Relaxed structures: CdZn4SeTe4

In CdZn4SeTe4, one Cd atom in 5 was replaced by Ag, Sb or Hg. All runs used one cell of 50 atoms, in which the atoms and the lattice relaxed.

CdZn4SeTe4 (Cm), relaxed in r2SCAN:
{"group": "Cm", "cell": {"a": 7.501, "b": 21.541, "c": 4.325, "beta": 125.2}, "sites": [["Cd", "2a", 0.4994, 0.5, 0.9994], ["Se", "2a", 0.245, 0.5, 0.245], ["Te", "4b", 0.2837, 0.3026, 0.2837], ["Te", "4b", 0.2838, 0.1029, 0.2838], ["Zn", "4b", 0.0308, 0.4032, 0.0308], ["Zn", "4b", 0.033, 0.2028, 0.033]]}

CdZn4SeTe4 (Cm), relaxed in PBEsol:
{"group": "Cm", "cell": {"a": 7.439, "b": 21.374, "c": 4.29, "beta": 125.21}, "sites": [["Cd", "2a", 0.0003, 0, 0.0002], ["Se", "2a", 0.2463, 0.5, 0.2462], ["Te", "4b", 0.2834, 0.3027, 0.2834], ["Te", "4b", 0.2835, 0.1029, 0.2835], ["Zn", "4b", 0.0308, 0.4032, 0.0308], ["Zn", "4b", 0.0326, 0.2029, 0.0327]]}

CdZn4SeTe4 (started in Cm), relaxed in HSE06:
{"group": "Imm2", "cell": {"a": 4.346, "b": 21.644, "c": 6.155}, "sites": [["Cd", "2a", 0, 0, 0], ["Se", "2b", 0, 0.5, 0.7525], ["Te", "4d", 0, 0.1026, 0.7168], ["Te", "4d", 0, 0.3025, 0.717], ["Zn", "4d", 0, 0.2026, 0.9674], ["Zn", "4d", 0, 0.4034, 0.9691]]}

Ag substituting for Cd in CdZn4SeTe4 (Cm), 1 in 5, relaxed in r2SCAN:
50
Lattice="8.6331 0 -6.1114 6.4818 -10.7499 3.0656 -6.4818 -10.7499 -3.0656" pbc="T T T"
Se 0.006 -10.75 -7.631
Se 4.287 -10.75 -7.625
Zn 4.322 -12.799 -6.317
Zn 4.322 -8.701 -6.317
Ag 8.628 0 -6.108
Te 6.477 -17.266 -4.793
Te 10.786 -17.263 -4.784
Te 2.152 -12.961 -4.802
Te 6.477 -12.967 -4.786
Te 10.801 -12.957 -4.789
Te 2.152 -8.539 -4.802
Te 6.477 -8.533 -4.786
Te 10.801 -8.543 -4.789
Te 6.477 -4.234 -4.793
Te 10.786 -4.237 -4.784
Zn 6.467 -19.451 -3.253
Zn 2.156 -15.106 -3.265
Zn 6.48 -15.119 -3.259
Zn 10.802 -15.106 -3.26
Zn 2.156 -6.394 -3.265
Zn 6.48 -6.381 -3.259
Zn 10.802 -6.394 -3.26
Zn 6.467 -2.049 -3.253
Cd 2.162 -10.75 -3.058
Cd -2.194 -10.75 -3.027
Cd 6.479 -10.75 -3.045
Cd 10.821 -10.75 -3.02
Te 4.309 -19.293 -1.728
Te -0.004 -14.999 -1.735
Te 4.317 -14.999 -1.734
Te 8.638 -14.994 -1.728
Te -0.004 -6.501 -1.735
Te 4.317 -6.501 -1.734
Te 8.638 -6.505 -1.728
Te 4.309 -2.207 -1.728
Se 0.001 -10.75 -1.503
Se 4.317 -10.75 -1.495
Se 8.636 -10.75 -1.489
Zn 0.003 -17.177 -0.231
Zn 4.315 -17.143 -0.198
Zn 0.005 -12.83 -0.186
Zn 4.353 -12.834 -0.173
Zn 8.612 -12.829 -0.161
Zn 0.005 -8.67 -0.186
Zn 4.353 -8.666 -0.173
Zn 8.612 -8.671 -0.161
Zn 4.315 -4.357 -0.198
Zn 0.003 -4.323 -0.231
Te 6.477 -12.915 1.351
Te 6.477 -8.585 1.351

Ag substituting for Cd in CdZn4SeTe4 (Cm), 1 in 5, relaxed in PBEsol:
50
Lattice="8.5631 0 -6.0559 6.43 -10.666 3.0388 -6.43 -10.666 -3.0388" pbc="T T T"
Se 0.019 -10.666 -7.584
Se 4.237 -10.666 -7.577
Zn 4.288 -12.696 -6.262
Zn 4.288 -8.636 -6.262
Te 2.135 -12.86 -4.76
Te 2.135 -8.472 -4.76
Te 6.425 -17.133 -4.747
Te 10.698 -17.13 -4.739
Te 6.423 -12.865 -4.742
Te 10.714 -12.855 -4.742
Te 6.423 -8.467 -4.742
Te 10.714 -8.477 -4.742
Te 6.425 -4.199 -4.747
Te 10.698 -4.202 -4.739
Zn 6.414 -19.302 -3.226
Zn 2.139 -14.989 -3.234
Zn 6.427 -15.003 -3.227
Zn 10.714 -14.99 -3.227
Zn 2.139 -6.343 -3.234
Zn 6.427 -6.329 -3.227
Zn 10.714 -6.342 -3.227
Zn 6.414 -2.03 -3.226
Cd -2.176 -10.666 -3.004
Cd 2.146 -10.666 -3.036
Cd 6.427 -10.666 -3.02
Cd 10.732 -10.666 -2.993
Ag 14.989 -10.666 -3.016
Te 4.275 -19.144 -1.711
Te -0.004 -14.879 -1.718
Te 4.282 -14.879 -1.716
Te 8.568 -14.874 -1.709
Te -0.004 -6.453 -1.718
Te 4.282 -6.453 -1.716
Te 8.568 -6.458 -1.709
Te 4.275 -2.188 -1.711
Se 0.001 -10.666 -1.498
Se 4.281 -10.666 -1.487
Se 8.566 -10.666 -1.479
Zn 0.003 -17.039 -0.229
Zn 4.281 -17.008 -0.194
Zn 0.005 -12.728 -0.183
Zn 4.32 -12.733 -0.168
Zn 8.541 -12.728 -0.156
Zn 0.005 -8.604 -0.183
Zn 4.32 -8.599 -0.168
Zn 8.541 -8.604 -0.156
Zn 0.003 -4.293 -0.229
Zn 4.281 -4.324 -0.194
Te 6.424 -12.804 1.354
Te 6.424 -8.528 1.354

Ag substituting for Cd in CdZn4SeTe4 (Cm), 1 in 5, relaxed in HSE06:
50
Lattice="8.6762 0 -6.1569 6.5089 -10.7877 3.081 -6.5089 -10.7877 -3.081" pbc="T T T"
Se 0.008 -10.788 -7.693
Se 4.32 -10.788 -7.687
Zn 4.345 -12.838 -6.356
Zn 4.345 -8.737 -6.356
Te 6.509 -17.328 -4.822
Te 10.84 -17.324 -4.817
Te 2.164 -13 -4.83
Te 6.512 -13.006 -4.817
Te 10.855 -12.995 -4.825
Te 2.164 -8.575 -4.83
Te 6.512 -8.57 -4.817
Te 10.855 -8.581 -4.825
Te 10.84 -4.251 -4.817
Te 6.509 -4.248 -4.822
Zn 6.494 -19.528 -3.276
Zn 2.165 -15.154 -3.284
Zn 6.511 -15.169 -3.283
Zn 10.852 -15.155 -3.287
Zn 2.165 -6.421 -3.284
Zn 6.511 -6.407 -3.283
Zn 10.852 -6.42 -3.287
Zn 6.494 -2.048 -3.276
Cd 2.169 -10.788 -3.083
Cd 6.512 -10.788 -3.072
Cd -2.204 -10.788 -3.046
Cd 10.874 -10.788 -3.049
Te 4.329 -19.368 -1.736
Te -0.002 -15.059 -1.74
Te 4.338 -15.055 -1.745
Te 8.681 -15.051 -1.743
Te -0.002 -6.516 -1.74
Te 4.338 -6.52 -1.745
Te 8.681 -6.524 -1.743
Te 4.329 -2.207 -1.736
Se 0.003 -10.788 -1.526
Se 4.337 -10.788 -1.529
Se 8.679 -10.788 -1.523
Zn 0.002 -17.25 -0.222
Zn 4.334 -17.209 -0.198
Zn 0.005 -12.872 -0.187
Zn 4.367 -12.873 -0.183
Zn 8.654 -12.87 -0.174
Zn 0.005 -8.703 -0.187
Zn 4.367 -8.702 -0.183
Zn 8.654 -8.706 -0.174
Zn 4.334 -4.366 -0.198
Zn 0.002 -4.326 -0.222
Te 6.507 -12.956 1.344
Te 6.507 -8.62 1.344
Ag 6.507 -10.788 3.077

Sb substituting for Cd in CdZn4SeTe4 (Cm), 1 in 5, spin-polarized, relaxed in r2SCAN:
50
Lattice="8.6794 0 -6.1813 6.5117 -10.7378 3.0937 -6.5117 -10.7378 -3.0937" pbc="T T T"
Sb 2.168 -10.738 -8.752
Se 4.637 -10.738 -7.496
Zn 4.393 -12.888 -6.307
Zn 4.393 -8.587 -6.307
Te 6.514 -17.252 -4.883
Te 10.829 -17.243 -4.858
Te 2.157 -12.951 -4.873
Te 10.869 -12.968 -4.892
Te 2.157 -8.525 -4.873
Te 10.869 -8.508 -4.892
Te 6.514 -4.223 -4.883
Te 10.829 -4.232 -4.858
Te 6.559 -12.983 -4.816
Te 6.559 -8.493 -4.816
Zn 2.167 -15.092 -3.303
Zn 6.533 -15.133 -3.294
Zn 10.847 -15.097 -3.312
Zn 2.167 -6.384 -3.303
Zn 10.847 -6.379 -3.312
Zn 6.533 -6.343 -3.294
Zn 6.446 -19.326 -3.233
Cd 10.765 -10.738 -3.187
Zn 6.446 -2.149 -3.233
Cd -2.071 -10.738 -3.139
Cd 2.166 -10.738 -3.118
Cd 6.502 -10.738 -3.102
Te -0.002 -15.012 -1.768
Te 4.342 -14.991 -1.787
Te 8.696 -14.991 -1.77
Te -0.002 -6.464 -1.768
Te 4.342 -6.485 -1.787
Te 8.696 -6.484 -1.77
Te 4.287 -19.231 -1.73
Te 4.287 -2.245 -1.73
Se 4.326 -10.738 -1.569
Se 8.671 -10.738 -1.551
Se 0.036 -10.738 -1.515
Se 12.715 -10.738 -1.334
Zn 0 -17.207 -0.265
Zn 4.351 -12.821 -0.253
Zn 4.351 -8.654 -0.253
Zn 0 -4.268 -0.265
Zn 4.324 -17.094 -0.181
Zn 0.01 -12.845 -0.212
Zn 8.67 -12.821 -0.232
Zn 8.67 -8.655 -0.232
Zn 0.01 -8.631 -0.212
Zn 4.324 -4.382 -0.181
Te 6.504 -12.882 1.257
Te 6.504 -8.594 1.257

Sb substituting for Cd in CdZn4SeTe4 (Cm), 1 in 5, spin-polarized, relaxed in PBEsol:
50
Lattice="8.6158 0 -6.1246 6.464 -10.647 3.0654 -6.464 -10.647 -3.0654" pbc="T T T"
Sb 2.152 -10.647 -8.658
Se 4.63 -10.647 -7.442
Zn 4.359 -12.773 -6.256
Zn 4.359 -8.521 -6.256
Te 6.467 -17.105 -4.84
Te 10.748 -17.097 -4.812
Te 6.51 -12.873 -4.772
Te 10.786 -12.863 -4.85
Te 2.142 -12.838 -4.836
Te 2.142 -8.456 -4.836
Te 6.51 -8.421 -4.772
Te 10.786 -8.431 -4.85
Te 6.467 -4.189 -4.84
Te 10.748 -4.197 -4.812
Zn 2.154 -14.959 -3.271
Zn 6.486 -15.006 -3.259
Zn 10.764 -14.97 -3.275
Zn 2.154 -6.335 -3.271
Zn 6.486 -6.288 -3.259
Zn 10.764 -6.324 -3.275
Zn 6.402 -19.167 -3.213
Cd 10.673 -10.647 -3.173
Zn 6.402 -2.127 -3.213
Cd -2.041 -10.647 -3.128
Cd 2.152 -10.647 -3.096
Cd 6.452 -10.647 -3.08
Te -0.002 -14.891 -1.753
Te 4.313 -14.857 -1.767
Te -0.002 -6.403 -1.753
Te 4.313 -6.437 -1.767
Te 4.259 -19.062 -1.716
Te 8.629 -14.861 -1.744
Te 8.629 -6.433 -1.744
Te 4.259 -2.232 -1.716
Se 4.294 -10.647 -1.561
Se 0.042 -10.647 -1.51
Se 8.602 -10.647 -1.544
Se 12.592 -10.647 -1.334
Zn 0.001 -17.067 -0.257
Zn 0.001 -4.227 -0.257
Zn 4.292 -16.944 -0.175
Zn 0.006 -12.738 -0.213
Zn 4.322 -12.707 -0.243
Zn 8.607 -12.706 -0.222
Zn 0.006 -8.556 -0.213
Zn 4.322 -8.587 -0.243
Zn 8.607 -8.588 -0.222
Zn 4.292 -4.35 -0.175
Te 6.457 -12.745 1.27
Te 6.457 -8.549 1.27

Sb substituting for Cd in CdZn4SeTe4 (Cm), 1 in 5, spin-polarized, relaxed in HSE06:
50
Lattice="8.7213 0 -6.2084 6.5417 -10.7904 3.1052 -6.5417 -10.7904 -3.1052" pbc="T T T"
Sb 2.178 -10.79 -8.812
Se 4.633 -10.79 -7.545
Zn 4.41 -12.95 -6.334
Zn 4.41 -8.631 -6.334
Te 6.545 -17.335 -4.899
Te 10.882 -17.325 -4.877
Te 2.169 -13.01 -4.885
Te 10.921 -13.02 -4.908
Te 2.169 -8.571 -4.885
Te 10.921 -8.561 -4.908
Te 10.882 -4.256 -4.877
Te 6.545 -4.246 -4.899
Te 6.589 -13.035 -4.837
Te 6.589 -8.545 -4.837
Zn 2.177 -15.166 -3.313
Zn 6.562 -15.199 -3.309
Zn 10.899 -15.165 -3.327
Zn 2.177 -6.415 -3.313
Zn 6.562 -6.381 -3.309
Zn 10.899 -6.416 -3.327
Zn 6.479 -19.424 -3.245
Cd 10.823 -10.79 -3.196
Zn 6.479 -2.157 -3.245
Cd -2.091 -10.79 -3.146
Cd 2.176 -10.79 -3.134
Cd 6.534 -10.79 -3.12
Te -0.002 -15.087 -1.769
Te 4.363 -15.068 -1.79
Te 8.737 -15.066 -1.778
Te -0.002 -6.494 -1.769
Te 4.363 -6.513 -1.79
Te 8.737 -6.515 -1.778
Te 4.309 -19.337 -1.734
Te 4.309 -2.244 -1.734
Se 4.347 -10.79 -1.592
Se 8.713 -10.79 -1.574
Se 0.034 -10.79 -1.537
Se 12.798 -10.79 -1.356
Zn -0.001 -17.298 -0.264
Zn 4.371 -12.88 -0.256
Zn 4.371 -8.701 -0.256
Zn -0.001 -4.282 -0.264
Zn 4.347 -17.185 -0.181
Zn 0.012 -12.902 -0.212
Zn 8.713 -12.88 -0.236
Zn 0.012 -8.678 -0.212
Zn 8.713 -8.701 -0.236
Zn 4.347 -4.396 -0.181
Te 6.536 -12.94 1.259
Te 6.536 -8.641 1.259

Hg substituting for Cd in CdZn4SeTe4 (Cm), 1 in 5, relaxed in r2SCAN:
50
Lattice="8.6508 0 -6.1301 6.4887 -10.7725 3.066 -6.4887 -10.7725 -3.066" pbc="T T T"
Se 0.002 -10.773 -7.629
Se 4.324 -10.773 -7.627
Zn 4.322 -12.856 -6.319
Zn 4.322 -8.689 -6.319
Te 6.487 -17.293 -4.8
Te 10.815 -17.293 -4.801
Te 2.162 -12.99 -4.802
Te 6.487 -12.99 -4.803
Te 10.813 -12.988 -4.8
Te 2.162 -8.555 -4.802
Te 6.487 -8.555 -4.803
Te 10.813 -8.557 -4.8
Te 6.487 -4.252 -4.8
Te 10.815 -4.252 -4.801
Zn 6.491 -19.463 -3.253
Zn 2.161 -15.142 -3.267
Zn 6.488 -15.142 -3.266
Zn 10.816 -15.143 -3.267
Zn 2.161 -6.403 -3.267
Zn 6.488 -6.403 -3.266
Zn 10.816 -6.402 -3.267
Zn 6.491 -2.082 -3.253
Cd -2.169 -10.773 -3.054
Cd 2.162 -10.773 -3.06
Cd 6.489 -10.773 -3.061
Cd 10.821 -10.773 -3.053
Te 4.327 -19.331 -1.736
Te -0.001 -15.024 -1.737
Te 4.324 -15.029 -1.739
Te 8.652 -15.028 -1.74
Te -0.001 -6.522 -1.737
Te 4.324 -6.516 -1.739
Te 8.652 -6.517 -1.74
Te 4.327 -2.214 -1.736
Se 0.001 -10.773 -1.5
Se 4.326 -10.773 -1.5
Se 8.65 -10.773 -1.5
Zn 0 -17.167 -0.191
Zn 4.325 -17.178 -0.201
Zn 0 -12.857 -0.186
Zn 4.317 -12.86 -0.191
Zn 8.66 -12.86 -0.191
Zn 0 -8.688 -0.186
Zn 4.317 -8.685 -0.191
Zn 8.66 -8.685 -0.191
Zn 0 -4.378 -0.191
Zn 4.325 -4.367 -0.201
Te 6.488 -13.016 1.311
Te 6.488 -8.529 1.311
Hg 6.49 -10.773 2.999

Hg substituting for Cd in CdZn4SeTe4 (Cm), 1 in 5, relaxed in PBEsol:
50
Lattice="8.5825 0 -6.0791 6.4377 -10.6902 3.0407 -6.4377 -10.6902 -3.0407" pbc="T T T"
Se 0.001 -10.69 -7.574
Se 4.29 -10.69 -7.572
Zn 4.289 -12.756 -6.266
Zn 4.289 -8.624 -6.266
Te 6.436 -17.163 -4.759
Te 10.73 -17.163 -4.76
Te 2.145 -12.891 -4.761
Te 6.436 -12.891 -4.761
Te 10.728 -12.889 -4.758
Te 2.145 -8.49 -4.761
Te 6.436 -8.49 -4.761
Te 10.728 -8.491 -4.758
Te 6.436 -4.217 -4.759
Te 10.73 -4.217 -4.76
Zn 6.439 -19.315 -3.225
Zn 2.144 -15.028 -3.238
Zn 6.436 -15.028 -3.237
Zn 10.731 -15.03 -3.238
Zn 2.144 -6.352 -3.238
Zn 6.436 -6.352 -3.237
Zn 10.731 -6.351 -3.238
Zn 6.439 -2.065 -3.225
Cd -2.15 -10.69 -3.033
Cd 2.146 -10.69 -3.04
Cd 6.437 -10.69 -3.04
Cd 10.734 -10.69 -3.032
Te 4.292 -19.183 -1.72
Te -0.001 -14.907 -1.721
Te 4.29 -14.912 -1.723
Te 8.584 -14.911 -1.724
Te -0.001 -6.474 -1.721
Te 4.29 -6.468 -1.723
Te 8.584 -6.469 -1.724
Te 4.292 -2.198 -1.72
Se 0.001 -10.69 -1.495
Se 4.292 -10.69 -1.496
Se 8.581 -10.69 -1.495
Zn -0.001 -17.034 -0.188
Zn 4.291 -17.044 -0.197
Zn 0 -12.757 -0.184
Zn 4.284 -12.76 -0.189
Zn 8.59 -12.76 -0.189
Zn 0 -8.623 -0.184
Zn 4.284 -8.62 -0.189
Zn 8.59 -8.62 -0.189
Zn -0.001 -4.347 -0.188
Zn 4.291 -4.336 -0.197
Te 6.437 -12.916 1.303
Te 6.437 -8.464 1.303
Hg 6.439 -10.69 2.979

Hg substituting for Cd in CdZn4SeTe4 (Cm), 1 in 5, relaxed in HSE06:
50
Lattice="8.6924 0 -6.155 6.5192 -10.8234 3.0774 -6.5192 -10.8234 -3.0774" pbc="T T T"
Se 0.005 -10.823 -7.678
Se 4.342 -10.823 -7.678
Zn 4.343 -12.911 -6.346
Zn 4.343 -8.735 -6.346
Te 6.518 -17.372 -4.816
Te 10.867 -17.373 -4.817
Te 2.173 -13.044 -4.818
Te 6.518 -13.043 -4.82
Te 10.865 -13.043 -4.817
Te 2.173 -8.603 -4.818
Te 6.518 -8.604 -4.82
Te 10.865 -8.604 -4.817
Te 6.518 -4.274 -4.816
Te 10.867 -4.274 -4.817
Zn 6.523 -19.559 -3.268
Zn 2.172 -15.209 -3.277
Zn 6.519 -15.208 -3.278
Zn 10.867 -15.21 -3.278
Zn 2.172 -6.438 -3.277
Zn 6.519 -6.439 -3.278
Zn 10.867 -6.437 -3.278
Zn 6.523 -2.088 -3.268
Cd -2.179 -10.823 -3.071
Cd 2.172 -10.823 -3.076
Cd 6.52 -10.823 -3.077
Cd 10.872 -10.823 -3.071
Te 4.348 -19.429 -1.741
Te 0 -15.097 -1.74
Te 4.346 -15.1 -1.741
Te 8.693 -15.099 -1.742
Te 0 -6.55 -1.74
Te 4.346 -6.547 -1.741
Te 8.693 -6.547 -1.742
Te 4.348 -2.218 -1.741
Se 0 -10.823 -1.522
Se 4.346 -10.823 -1.522
Se 8.692 -10.823 -1.522
Zn 0 -17.254 -0.19
Zn 4.346 -17.263 -0.2
Zn 0 -12.913 -0.188
Zn 4.339 -12.915 -0.192
Zn 8.7 -12.915 -0.192
Zn 0 -8.733 -0.188
Zn 4.339 -8.732 -0.192
Zn 8.7 -8.732 -0.192
Zn 0 -4.393 -0.19
Zn 4.346 -4.384 -0.2
Te 6.519 -13.063 1.324
Te 6.519 -8.584 1.324
Hg 6.519 -10.823 3.016
